Relaxed structures from a DFT study of N on O's site in amorphous In-Ga oxide (In:Ga = 3:1)

They can include metastable forms and reference structures, such as a clean host or a free molecule. Learned potentials proposed many of the starting structures, and made any amorphous part.

A periodic cell (Ga18In54NO107, charge +1), relaxed in r2SCAN:
180
Lattice="13.3577 0 0 0 13.3577 0 0 0 13.3577" pbc="T T T"
O 2.135 13.332 0.004
O 8.812 2.438 0.165
In 1.062 8.712 0.195
Ga 11.805 10.35 0.194
In 13.245 4.696 0.293
O 8.374 8.807 0.429
O 11.555 5.92 0.497
O 11.834 8.521 0.504
O 2.879 9.916 0.541
O 0.226 10.583 0.524
O 6.554 6.021 0.57
Ga 11.3 0.012 0.664
O 10.64 11.615 0.791
O 11.767 3.125 1
O 13.07 0.255 1.129
O 3.518 2.488 1.07
In 10.062 4.369 1.061
Ga 4.44 9.125 1.183
In 1.331 1.823 1.431
In 1.239 12.091 1.492
O 6.502 3.099 1.557
In 6.48 11.944 1.556
O 1.346 4.462 1.747
O 4.771 13.076 1.697
In 2.697 6.096 1.918
O 9.367 6.234 1.943
O 1.191 7.627 1.879
In 8.179 1.967 2.1
O 4.279 7.532 2.06
O 5.51 10.208 2.144
O 10.367 0.612 2.177
In 11.427 7.158 2.237
Ga 8.387 9.065 2.195
Ga 4.834 3.074 2.293
O 7.726 0.014 2.47
In 5.924 6.371 2.747
O 8.048 10.784 2.705
O 2.137 0.323 2.817
O 4.377 4.81 2.757
O 9.54 3.353 2.943
In 9.683 12.097 2.894
In 11.442 2.228 2.975
O 0.144 2.311 3.211
O 9.882 8.503 3.163
O 7.159 8.123 3.292
O 0.917 10.881 3.29
O 12.082 5.392 3.396
In 1.045 8.765 3.533
In 4.164 0.206 3.607
In 0.577 4.348 3.725
O 11.197 10.965 3.716
O 4.949 2.117 3.887
O 1.945 5.974 4.011
O 12.469 8.077 3.979
O 7.317 5.38 4.132
In 8.778 6.827 4.058
In 6.314 10.161 4.102
Ga 7.294 0.067 4.335
O 5.799 12.373 4.342
Ga 12.862 11.413 4.354
O 7.576 1.898 4.491
In 1.258 1.03 4.633
O 12.856 13.19 4.626
O 2.146 3.136 4.773
In 3.509 4.849 4.776
O 4.377 9.934 4.819
O 8.819 12.585 4.846
O 4.862 6.579 4.892
In 10.88 9.252 4.942
O 10.872 2.18 5.023
In 9.116 3.342 5.133
In 12.253 6.291 5.305
O 1.993 8.728 5.274
O 10.355 7.177 5.531
O 3.067 13.338 5.48
Ga 6.136 2.588 5.559
In 3.919 8.139 5.82
O 7.569 10.151 5.755
O 12.709 10.317 5.895
O 4.953 3.967 5.986
O 13.105 4.477 5.97
In 6.383 5.646 6.129
In 3.681 11.351 6.054
In 11.721 0.69 6.167
O 7.81 7.175 6.442
Ga 8.872 11.573 6.379
O 0.462 1.473 6.543
O 7.507 3.767 6.474
O 10.236 4.627 6.452
O 10.039 10.13 6.638
O 5.81 1.131 6.674
In 1.457 3.367 6.763
In 0.886 9.25 6.936
O 2.573 5.168 6.997
O 13.326 7.233 7.005
Ga 7.224 8.873 7.029
O 10.389 12.762 7.058
O 5.394 8.828 7.236
O 2.093 10.886 7.319
In 9.461 6.303 7.435
In 3.791 0.773 7.456
In 11.748 3.747 7.554
O 4.681 12.233 7.6
Ga 1.612 6.519 7.701
O 2.744 7.959 7.695
In 11.572 11.041 7.754
O 3.083 2.608 7.891
O 7.762 12.081 7.867
Ga 6.858 0.395 8.045
O 5.29 6.093 7.955
O 11.491 1.698 8.088
In 4.316 4.282 8.08
O 8.321 1.513 8.189
O 13.031 12.498 8.193
O 0.281 3.299 8.532
O 10.342 7.764 8.6
In 0.213 1.157 8.707
O 7.931 9.169 8.704
O 13.007 9.616 8.732
Ga 1.322 11.807 8.682
O 2.249 0.069 8.925
In 4.575 7.89 8.93
O 5.779 3.209 9.014
In 7.88 3.393 9.014
In 12.322 7.396 9.005
In 9.967 0.527 9.062
O 11.729 5.248 9.137
O 8.777 5.27 9.193
Ga 8.239 10.889 9.32
O 10.091 11.592 9.305
O 0.932 6.469 9.425
In 4.823 11.621 9.53
O 5.796 0.324 9.609
O 4.142 9.713 9.88
In 0.229 4.527 10.155
In 9.069 8.059 10.215
O 9.988 2.742 10.323
O 6.697 11.082 10.385
O 1.237 11.302 10.46
O 4.095 6.91 10.686
Ga 0.053 9.83 10.675
O 8.66 0.191 10.832
O 0.391 1.178 10.756
In 5.401 2.262 10.807
In 10.233 4.804 10.771
O 2.127 4.577 10.916
O 12.451 8.203 10.907
O 7.496 2.81 11.117
O 9.054 10.11 11.097
Ga 10.422 11.452 11.125
In 2.097 0.032 11.183
O 11.14 13.216 11.202
In 2.11 6.67 11.316
O 3.902 12.121 11.423
O 7.414 7.638 11.46
O 1.65 8.858 11.538
In 6.841 12.905 11.486
O 3.46 1.769 11.551
O 10.232 6.865 11.593
Ga 9.132 1.809 11.742
O 12.211 4.146 11.682
O 11.948 10.62 11.7
In 3.423 10.057 11.797
O 5.15 4.156 12.096
In 12.538 2.08 12.186
In 7.117 9.634 12.204
N 10.86 0.789 12.308
In 5.15 6.497 12.428
Ga 11.907 7.24 12.427
O 5.986 1.065 12.556
In 3.053 3.692 12.557
O 0.399 6.584 12.632
O 8.916 4.858 12.656
O 5.13 8.845 12.781
O 0.971 2.878 13.031
In 7.047 3.779 12.994
O 7.056 11.535 13.031
O 3.191 5.909 13.183
In 8.479 6.817 13.227
In 4.13 0.639 13.344

A periodic cell (Ga18In54NO107, charge +1), relaxed in HSE06:
180
Lattice="13.3577 0 0 0 13.3577 0 0 0 13.3577" pbc="T T T"
In 4.106 0.649 0.012
O 8.818 2.461 0.201
In 1.108 8.731 0.192
Ga 11.831 10.347 0.187
In 13.23 4.692 0.29
O 8.369 8.796 0.434
O 11.561 5.925 0.504
O 6.554 6.02 0.537
O 11.833 8.525 0.508
O 2.925 9.889 0.489
O 0.248 10.581 0.529
Ga 11.31 0.018 0.671
O 10.678 11.617 0.79
O 11.754 3.146 1.029
O 13.085 0.275 1.114
O 3.496 2.492 1.081
In 10.056 4.377 1.074
Ga 4.474 9.123 1.162
In 1.315 1.844 1.462
O 6.478 3.097 1.55
In 6.476 11.948 1.538
In 1.218 12.116 1.489
O 1.317 4.479 1.749
O 4.777 13.087 1.704
In 2.682 6.098 1.929
O 1.245 7.679 1.886
O 9.38 6.235 1.95
O 4.294 7.52 2.016
In 8.149 1.987 2.115
O 5.5 10.226 2.15
O 10.4 0.591 2.195
In 11.418 7.155 2.237
Ga 8.383 9.077 2.194
Ga 4.815 3.092 2.295
O 7.738 0.018 2.432
In 5.903 6.397 2.748
O 8.05 10.798 2.684
O 2.131 0.344 2.821
O 4.361 4.821 2.765
In 9.693 12.089 2.885
In 11.427 2.232 2.975
O 9.527 3.346 2.96
O 0.127 2.318 3.223
O 9.877 8.507 3.159
O 7.154 8.153 3.288
O 0.9 10.894 3.277
O 12.093 5.409 3.413
In 1.025 8.789 3.54
In 4.165 0.212 3.603
In 0.566 4.352 3.725
O 11.195 10.966 3.721
O 4.941 2.12 3.876
O 1.934 5.958 4.004
In 8.772 6.833 4.032
O 12.463 8.078 3.973
O 7.268 5.453 4.087
In 6.311 10.177 4.102
Ga 7.306 0.046 4.292
O 5.802 12.38 4.319
Ga 12.855 11.417 4.356
O 7.572 1.865 4.467
In 1.254 1.044 4.641
O 12.878 13.184 4.662
O 2.12 3.146 4.784
In 3.49 4.859 4.785
O 8.815 12.561 4.824
O 4.823 6.591 4.906
In 10.878 9.245 4.929
O 4.394 9.951 4.864
O 10.874 2.155 5.019
In 9.131 3.294 5.15
In 12.242 6.294 5.31
O 1.991 8.732 5.268
Ga 6.133 2.586 5.526
O 10.34 7.157 5.511
O 3.069 13.34 5.47
In 3.917 8.158 5.837
O 7.553 10.15 5.763
O 12.71 10.308 5.882
O 4.94 3.967 5.965
O 13.09 4.491 5.998
In 6.365 5.653 6.098
In 3.651 11.365 6.059
In 11.737 0.696 6.181
O 7.484 3.779 6.342
Ga 8.863 11.57 6.366
O 0.458 1.488 6.548
O 10.222 4.591 6.485
O 7.802 7.152 6.468
O 10.052 10.147 6.612
O 5.797 1.157 6.689
In 1.451 3.373 6.775
In 0.875 9.243 6.924
O 2.57 5.154 7.009
O 13.332 7.231 7.006
Ga 7.231 8.861 7.035
O 10.389 12.775 7.042
O 5.409 8.78 7.254
O 2.072 10.879 7.305
In 9.435 6.264 7.439
In 3.784 0.768 7.451
In 11.751 3.749 7.574
O 4.644 12.23 7.609
Ga 1.616 6.513 7.699
O 2.748 7.949 7.692
In 11.573 11.052 7.728
O 3.096 2.604 7.873
O 7.783 12.119 7.862
Ga 6.856 0.431 8.05
O 5.287 6.058 7.952
O 11.483 1.7 8.11
In 4.357 4.24 8.052
O 8.313 1.552 8.212
O 13.023 12.508 8.162
O 0.281 3.285 8.545
O 10.348 7.708 8.594
In 0.21 1.153 8.714
O 7.985 9.196 8.681
O 12.987 9.611 8.707
Ga 1.308 11.815 8.659
O 2.225 0.077 8.906
In 4.573 7.843 8.931
In 9.942 0.513 9.03
In 12.329 7.385 8.998
O 5.801 3.218 9.073
In 7.906 3.371 9.171
O 8.786 5.244 9.206
O 11.746 5.238 9.154
Ga 8.258 10.909 9.306
O 10.11 11.62 9.299
O 0.935 6.455 9.42
In 4.849 11.598 9.519
O 5.807 0.32 9.61
O 4.207 9.678 9.872
In 0.228 4.522 10.152
In 9.12 8.098 10.207
O 9.93 2.792 10.362
O 6.724 11.095 10.371
O 1.214 11.294 10.421
O 4.078 6.908 10.712
Ga 0.056 9.821 10.652
O 8.669 0.225 10.833
O 0.4 1.143 10.758
In 5.383 2.245 10.841
In 10.254 4.832 10.785
O 12.465 8.195 10.89
O 2.09 4.577 10.96
O 9.084 10.137 11.085
Ga 10.454 11.461 11.116
O 7.465 2.785 11.203
O 11.132 13.226 11.233
In 2.107 13.356 11.173
In 2.091 6.662 11.322
O 7.487 7.68 11.433
O 3.871 12.073 11.358
O 1.658 8.852 11.531
In 6.864 12.904 11.475
O 3.446 1.76 11.566
O 10.261 6.868 11.587
O 12.227 4.116 11.683
O 11.963 10.611 11.694
Ga 9.148 1.815 11.786
In 3.459 10.014 11.766
O 5.128 4.141 12.128
In 12.569 2.058 12.182
In 7.145 9.634 12.195
N 10.88 0.794 12.315
Ga 11.925 7.253 12.434
O 5.942 1.003 12.544
In 5.096 6.471 12.462
In 3.037 3.679 12.564
O 0.399 6.592 12.644
O 8.918 4.875 12.676
O 5.173 8.825 12.773
In 7.041 3.817 13.02
O 7.037 11.526 13.017
O 0.961 2.865 13.059
O 3.165 5.892 13.199
In 8.474 6.828 13.202
O 2.15 13.289 13.348

A periodic cell (Ga18In54NO107, net moment 1 μB), relaxed in r2SCAN:
180
Lattice="13.3577 0 0 0 13.3577 0 0 0 13.3577" pbc="T T T"
O 8.741 2.174 0.037
In 8.339 6.738 0
O 2.146 13.329 0.044
Ga 11.689 10.373 0.058
In 0.959 8.704 0.172
In 13.258 4.659 0.255
O 0.142 10.581 0.384
O 11.589 5.943 0.532
O 11.725 8.552 0.461
O 8.251 8.741 0.484
O 6.439 6.044 0.723
O 2.778 10.047 0.67
O 11.716 3.144 0.94
Ga 11.482 13.186 0.934
O 3.549 2.457 1.043
O 10.659 11.503 1.047
In 10.094 4.469 1.11
Ga 4.358 9.181 1.239
In 1.327 1.645 1.374
O 13.201 0.028 1.467
In 1.388 11.876 1.463
O 6.535 3.021 1.568
In 6.506 11.918 1.572
O 1.356 4.506 1.7
O 4.866 13.144 1.713
In 2.7 6.108 1.877
O 1.171 7.624 1.853
In 8.238 1.866 2.02
O 9.37 6.298 2.003
O 4.195 7.602 2.145
O 10.383 0.587 2.243
In 11.422 7.218 2.245
Ga 8.39 9.038 2.233
O 5.46 10.243 2.192
Ga 4.846 3.059 2.269
O 7.74 13.329 2.547
O 9.467 3.359 2.824
O 4.379 4.796 2.762
In 5.876 6.398 2.788
O 8.018 10.747 2.762
O 2.22 0.271 2.871
In 11.444 2.285 2.894
In 9.668 12.054 2.98
O 0.159 2.311 3.152
O 9.876 8.537 3.233
O 0.913 10.788 3.277
O 12.07 5.409 3.386
O 7.143 8.104 3.354
In 1.095 8.699 3.546
In 4.189 0.205 3.636
In 0.57 4.337 3.672
O 4.919 2.15 3.905
O 11.177 10.997 3.881
O 1.929 5.965 3.989
O 12.483 8.094 3.97
In 6.314 10.133 4.119
O 7.415 5.318 4.224
In 8.784 6.869 4.15
Ga 7.299 0.086 4.4
Ga 12.903 11.395 4.368
O 5.794 12.382 4.443
O 7.543 1.923 4.54
O 12.885 13.181 4.548
In 1.274 1.013 4.622
O 2.106 3.133 4.8
In 3.47 4.823 4.758
O 4.376 9.929 4.84
O 10.778 2.269 4.868
O 4.864 6.573 4.88
O 8.802 12.573 4.919
In 9.006 3.477 4.998
In 10.936 9.263 5.031
In 12.301 6.341 5.286
O 1.969 8.603 5.316
Ga 6.062 2.609 5.542
O 10.402 7.226 5.581
O 3.119 13.315 5.563
In 3.907 8.128 5.838
O 7.562 10.143 5.793
In 11.671 0.774 5.948
O 13.087 4.51 5.942
O 12.775 10.315 5.93
O 4.899 3.999 6.011
In 6.345 5.662 6.163
In 3.962 11.388 6.161
O 10.126 4.699 6.339
O 7.799 7.183 6.431
Ga 8.906 11.476 6.403
O 0.381 1.449 6.504
O 7.441 3.785 6.542
O 5.758 1.209 6.698
In 1.368 3.306 6.793
O 10.079 10.075 6.754
O 10.56 12.667 6.918
O 2.453 5.158 7.039
O 13.285 7.29 7.047
In 0.958 9.316 6.979
Ga 7.186 8.867 7.058
O 5.346 8.876 7.231
In 11.67 3.848 7.441
In 9.48 6.347 7.434
O 2.33 10.84 7.372
In 3.792 0.807 7.458
O 5.053 12.308 7.641
O 11.188 1.867 7.724
Ga 1.546 6.558 7.725
O 2.72 7.964 7.741
O 3.007 2.608 7.921
O 5.217 6.151 7.944
In 11.636 11.064 7.868
O 7.982 12.143 7.928
Ga 6.728 0.221 7.998
O 13.303 12.436 8.048
In 4.176 4.354 8.098
O 8.135 1.485 8.24
O 0.112 3.217 8.507
In 9.777 0.345 8.624
In 13.054 1.083 8.722
In 7.678 3.462 8.741
O 10.277 7.728 8.71
O 7.815 9.057 8.745
Ga 1.537 11.822 8.704
O 13.044 9.628 8.783
O 5.633 3.305 9.038
In 4.533 8.001 8.965
O 11.713 5.271 9.093
In 12.284 7.465 9.084
O 2.817 13.128 9.103
O 8.803 5.184 9.176
O 10.089 11.454 9.449
O 0.89 6.498 9.469
Ga 8.362 10.681 9.535
O 5.901 0.359 9.714
In 4.761 11.795 9.653
O 11.462 0.252 9.792
O 4.123 9.843 9.918
In 0.307 4.495 10.068
In 8.87 7.818 10.268
O 6.725 11.158 10.379
O 1.246 11.377 10.501
O 0.513 1.313 10.639
O 4.086 6.964 10.688
Ga 13.342 9.967 10.72
In 5.415 2.235 10.767
In 10.296 4.788 10.761
O 10.475 2.719 10.874
O 7.607 2.821 10.906
O 2.193 4.584 10.886
O 9.008 0.068 11.05
O 12.38 8.34 10.993
Ga 10.856 12.41 11.03
O 8.819 9.699 11.132
In 2.099 0.097 11.204
In 2.118 6.686 11.342
In 7.029 12.893 11.526
O 3.5 1.763 11.575
Ga 9.06 1.852 11.61
O 10.204 6.744 11.612
O 7.179 7.351 11.586
O 1.664 8.896 11.558
O 11.863 10.923 11.623
O 3.943 12.178 11.644
O 12.375 4.286 11.667
In 12.378 2.113 11.947
In 3.384 10.121 11.855
O 5.214 4.113 12.089
In 7.036 9.573 12.231
In 5.225 6.412 12.358
Ga 11.862 7.237 12.434
N 11.363 0.313 12.501
O 6.084 1.103 12.51
In 3.03 3.653 12.573
O 0.395 6.646 12.641
O 8.829 4.78 12.8
O 5.028 8.954 12.829
O 0.915 2.783 13.029
In 7.052 3.588 12.972
O 7.088 11.51 13.062
O 3.238 5.872 13.157
In 4.202 0.571 13.3

A periodic cell (Ga18In54NO107, net moment 1 μB), relaxed in HSE06:
180
Lattice="13.3577 0 0 0 13.3577 0 0 0 13.3577" pbc="T T T"
Ga 11.657 10.337 0.03
O 2.204 13.294 0.014
O 8.733 2.212 0.062
In 1.011 8.678 0.082
In 8.258 6.725 0.151
O 0.138 10.527 0.192
In 13.251 4.657 0.26
O 11.646 8.538 0.466
O 8.258 8.728 0.549
O 11.589 5.942 0.567
O 2.802 10.121 0.683
O 6.365 6.079 0.79
Ga 11.544 13.161 0.931
O 3.563 2.465 1.048
O 11.707 3.171 0.977
O 10.689 11.502 1.029
In 10.101 4.482 1.16
Ga 4.358 9.227 1.266
In 1.414 11.769 1.345
In 1.335 1.567 1.374
O 13.275 13.286 1.435
O 6.514 3.047 1.564
In 6.53 11.935 1.556
O 1.35 4.55 1.684
O 4.909 13.17 1.705
O 1.2 7.665 1.802
In 2.694 6.13 1.867
In 8.208 1.925 2.029
O 9.374 6.288 2.074
O 10.469 0.568 2.24
O 4.16 7.647 2.164
O 5.458 10.293 2.219
Ga 4.834 3.104 2.283
In 11.399 7.216 2.259
Ga 8.366 9.077 2.291
O 7.776 0.014 2.498
O 4.335 4.823 2.785
In 5.819 6.455 2.843
O 8.022 10.798 2.754
O 2.266 0.314 2.877
In 11.444 2.288 2.9
O 9.461 3.353 2.879
In 9.7 12.066 2.946
O 0.161 2.301 3.127
O 0.885 10.744 3.181
O 9.85 8.537 3.263
O 12.09 5.401 3.407
O 7.114 8.17 3.392
In 1.095 8.672 3.521
In 4.215 0.224 3.624
In 0.576 4.333 3.633
O 11.191 10.978 3.826
O 4.941 2.161 3.896
O 1.885 5.992 3.982
O 12.481 8.082 3.952
In 6.281 10.203 4.144
O 7.29 5.43 4.182
In 8.743 6.887 4.173
Ga 7.336 0.093 4.348
Ga 12.913 11.379 4.295
O 5.824 12.426 4.401
O 12.947 13.152 4.548
In 1.297 1.03 4.6
O 7.549 1.916 4.581
O 2.079 3.178 4.797
In 3.427 4.871 4.773
O 10.815 2.232 4.875
O 4.791 6.608 4.909
O 4.36 9.981 4.888
O 8.828 12.569 4.85
In 10.936 9.267 5.003
In 9.055 3.381 5.089
In 12.331 6.345 5.28
O 1.95 8.661 5.301
Ga 6.043 2.626 5.534
O 10.422 7.204 5.566
O 3.113 13.332 5.551
O 7.509 10.174 5.819
In 11.758 0.761 5.941
In 3.878 8.176 5.85
O 12.75 10.317 5.881
O 4.885 4.025 5.976
O 13.083 4.534 5.992
In 6.325 5.691 6.132
In 3.817 11.405 6.175
O 10.101 4.662 6.409
O 7.823 7.182 6.413
Ga 8.855 11.505 6.35
O 0.417 1.447 6.481
O 7.43 3.816 6.517
O 5.71 1.27 6.735
O 10.034 10.101 6.685
In 1.366 3.303 6.798
O 10.577 12.687 6.851
In 0.884 9.302 6.953
O 2.446 5.15 7.067
O 13.294 7.303 7.068
Ga 7.19 8.857 7.056
O 5.364 8.802 7.231
In 9.51 6.38 7.414
O 2.223 10.82 7.388
In 3.754 0.787 7.477
In 11.697 3.845 7.452
O 4.94 12.309 7.623
O 11.217 1.867 7.691
Ga 1.551 6.562 7.741
O 2.732 7.954 7.734
In 11.568 11.078 7.797
O 7.986 12.365 7.77
O 3.02 2.609 7.895
O 5.267 6.097 7.944
Ga 6.75 0.377 7.996
In 4.202 4.327 8.057
O 13.227 12.446 8.078
O 8.155 1.622 8.307
In 9.74 0.356 8.505
O 0.129 3.177 8.532
O 10.302 7.703 8.74
O 7.846 8.983 8.742
O 12.888 9.65 8.737
Ga 1.46 11.815 8.723
In 13.009 1.073 8.766
In 7.658 3.576 8.775
In 4.555 7.929 8.957
O 5.638 3.329 9.078
O 11.751 5.248 9.093
In 12.296 7.468 9.146
O 2.706 13.139 9.091
O 8.796 5.283 9.223
O 10.007 11.467 9.406
O 0.894 6.483 9.48
Ga 8.43 10.527 9.621
In 4.841 11.73 9.598
O 5.903 0.356 9.692
O 11.348 0.286 9.764
O 4.256 9.78 9.905
In 0.336 4.487 10.06
In 8.837 7.638 10.28
O 6.813 11.156 10.327
O 1.156 11.28 10.487
O 4.174 6.831 10.649
Ga 13.067 10.133 10.632
O 0.487 1.221 10.671
In 10.383 4.768 10.74
In 5.44 2.227 10.78
O 10.477 2.735 10.931
O 7.609 2.861 10.941
O 2.188 4.54 10.923
O 12.508 8.409 11.046
Ga 10.732 12.508 11.04
In 2.152 0.095 11.185
O 8.982 0.079 11.152
O 8.824 9.528 11.163
In 2.194 6.616 11.356
O 10.348 6.692 11.518
O 3.949 12.128 11.533
In 7.018 12.855 11.511
O 3.524 1.762 11.585
Ga 9.048 1.877 11.634
O 11.661 10.972 11.602
O 12.432 4.24 11.664
O 7.2 7.274 11.663
O 2.008 8.679 11.669
In 3.5 10.076 11.833
In 12.421 2.113 11.975
O 5.235 4.082 12.121
In 7.075 9.512 12.293
In 5.242 6.331 12.355
N 11.39 0.35 12.515
O 6.086 1.056 12.485
Ga 11.891 7.233 12.456
In 3.032 3.632 12.605
O 0.378 6.615 12.618
O 8.812 4.835 12.899
O 5.078 8.988 12.88
In 7.074 3.605 12.984
O 7.069 11.473 13.044
O 0.917 2.747 13.079
O 3.265 5.815 13.171
In 4.221 0.61 13.325

A periodic cell (Ga18In54NO107, charge -1), relaxed in r2SCAN:
180
Lattice="13.3577 0 0 0 13.3577 0 0 0 13.3577" pbc="T T T"
In 4.196 0.595 0.025
In 8.321 6.752 0.048
Ga 11.692 10.44 0.049
O 2.18 13.334 0.037
O 8.848 2.369 0.179
In 13.177 4.563 0.223
In 1.025 8.92 0.228
O 0.154 10.761 0.219
O 11.867 8.604 0.45
O 11.588 5.958 0.546
O 8.319 8.76 0.469
O 6.414 6.074 0.745
O 2.803 10.138 0.714
Ga 11.352 0.026 0.798
O 10.671 11.623 0.976
O 3.533 2.464 1.082
O 11.731 3.187 1.083
In 10.05 4.418 1.121
Ga 4.353 9.208 1.243
O 13.137 0.184 1.256
In 1.347 1.721 1.438
In 6.534 11.935 1.496
In 1.335 11.977 1.459
O 6.507 3.033 1.585
O 1.285 4.466 1.708
O 1.073 7.571 1.727
O 4.838 13.07 1.749
In 2.654 6.068 1.846
O 9.365 6.266 2.001
In 8.223 1.936 2.137
O 4.109 7.626 2.139
O 5.521 10.239 2.139
Ga 8.385 9.082 2.219
O 10.374 0.64 2.284
Ga 4.83 3.096 2.304
In 11.432 7.182 2.253
O 7.728 13.351 2.492
O 8.046 10.793 2.727
O 4.303 4.813 2.778
In 5.806 6.449 2.792
O 2.2 0.273 2.87
In 9.705 12.085 2.934
In 11.459 2.304 2.96
O 9.482 3.408 2.953
O 0.182 2.293 3.226
O 9.878 8.526 3.185
O 0.846 10.701 3.153
O 7.127 8.174 3.323
O 12.052 5.366 3.453
In 1.083 8.567 3.503
In 4.2 0.2 3.648
In 0.557 4.34 3.712
O 11.194 10.977 3.809
O 4.93 2.145 3.907
O 1.882 6.018 3.964
O 12.467 8.044 3.976
O 7.237 5.448 4.101
In 8.729 6.865 4.092
In 6.308 10.17 4.087
Ga 12.919 11.344 4.321
Ga 7.306 0.053 4.353
O 5.8 12.374 4.442
O 7.577 1.878 4.5
O 12.971 13.129 4.576
In 1.318 1.028 4.666
In 3.43 4.873 4.811
O 4.36 9.941 4.787
O 10.854 2.221 4.93
O 2.096 3.172 4.857
O 4.79 6.595 4.886
O 8.825 12.569 4.864
In 10.907 9.257 4.983
In 9.113 3.368 5.133
In 12.233 6.289 5.346
O 1.955 8.686 5.266
Ga 6.117 2.633 5.527
O 10.345 7.215 5.534
O 3.116 13.31 5.55
In 3.873 8.162 5.82
O 7.524 10.175 5.778
O 12.737 10.296 5.894
In 11.769 0.728 5.986
O 4.903 3.994 6.001
O 13.112 4.511 6.049
In 6.343 5.658 6.105
In 3.913 11.353 6.143
O 7.477 3.811 6.374
O 7.778 7.197 6.382
Ga 8.865 11.511 6.372
O 10.199 4.706 6.451
O 0.466 1.43 6.571
O 5.757 1.227 6.674
O 10.034 10.094 6.682
In 1.405 3.309 6.898
In 0.898 9.279 6.947
O 10.546 12.698 6.905
O 13.284 7.277 7.049
Ga 7.16 8.877 7.02
O 2.514 5.142 7.053
O 5.322 8.889 7.207
O 2.27 10.802 7.338
In 9.45 6.394 7.418
In 3.815 0.766 7.465
In 11.72 3.859 7.591
O 5.021 12.28 7.585
O 11.262 1.859 7.714
Ga 1.55 6.518 7.726
O 2.704 7.947 7.7
In 11.567 11.069 7.816
O 5.25 6.141 7.906
O 7.97 12.245 7.855
Ga 6.772 0.329 7.975
O 3.09 2.586 7.966
In 4.304 4.302 8.113
O 13.269 12.413 8.071
O 8.161 1.595 8.184
In 9.771 0.41 8.619
O 0.159 3.22 8.643
In 13.087 1.072 8.747
O 10.326 7.753 8.68
O 7.829 9.019 8.696
O 12.924 9.648 8.737
Ga 1.508 11.774 8.694
In 4.54 7.926 8.924
O 5.805 3.347 9.116
In 12.309 7.476 9.148
O 2.82 13.041 9.079
In 7.927 3.419 9.19
O 11.748 5.299 9.219
O 8.728 5.423 9.27
O 10.07 11.474 9.407
O 0.911 6.49 9.456
Ga 8.425 10.597 9.548
In 4.825 11.706 9.574
O 5.878 0.343 9.663
O 11.457 0.311 9.81
O 4.172 9.764 9.875
In 0.228 4.549 10.25
In 8.827 7.662 10.208
O 9.89 2.866 10.33
O 6.774 11.115 10.338
O 1.233 11.224 10.479
O 0.636 1.089 10.627
O 4.146 6.848 10.64
Ga 13.076 10.153 10.622
In 5.433 2.196 10.799
In 10.316 4.806 10.847
O 8.93 0.076 10.917
O 2.205 4.502 10.852
O 12.529 8.439 11.05
O 8.847 9.564 11.085
Ga 10.737 12.565 11.079
O 7.518 2.624 11.156
In 2.247 13.328 11.197
In 2.168 6.597 11.342
In 7.014 12.88 11.476
O 3.537 1.726 11.59
O 10.317 6.785 11.566
O 7.176 7.317 11.612
O 11.707 11.04 11.613
O 3.987 12.071 11.574
O 12.182 3.86 11.667
Ga 9.358 1.756 11.789
O 1.926 8.633 11.787
In 3.466 10.025 11.823
In 12.657 1.806 12.03
O 5.215 4.098 12.136
O 0.209 6.212 12.225
In 7.079 9.537 12.209
In 5.241 6.37 12.348
N 10.971 0.662 12.449
Ga 11.931 7.246 12.428
In 3.061 3.629 12.55
O 6.056 0.966 12.586
O 8.848 4.851 12.76
O 5.066 8.938 12.849
O 0.969 2.757 13.023
In 7.084 3.581 13.002
O 7.166 11.479 13.012
O 3.224 5.809 13.16
